Relaxed crystal structures

Li7W5O16 (P-1), relaxed in r2SCAN+U:
{"group": "P-1", "cell": {"a": 5.957, "b": 5.97, "c": 10.453, "alpha": 106.19, "beta": 90.72, "gamma": 119}, "sites": [["Li", "1a", 0, 0, 0], ["Li", "1b", 0, 0, 0.5], ["Li", "1e", 0.5, 0.5, 0], ["Li", "2i", 0.0746, 0.6131, 0.1883], ["Li", "2i", 0.4306, 0.3664, 0.3019], ["W", "1d", 0.5, 0, 0], ["W", "1f", 0.5, 0, 0.5], ["W", "1g", 0, 0.5, 0.5], ["W", "2i", 0.2367, 0.0311, 0.7642], ["O", "2i", 0.0841, 0.2429, 0.3739], ["O", "2i", 0.1292, 0.2387, 0.863], ["O", "2i", 0.1534, 0.7651, 0.3937], ["O", "2i", 0.1593, 0.7845, 0.8766], ["O", "2i", 0.3683, 0.7801, 0.6276], ["O", "2i", 0.3699, 0.2149, 0.6248], ["O", "2i", 0.3813, 0.2167, 0.1022], ["O", "2i", 0.4051, 0.779, 0.1216]]}
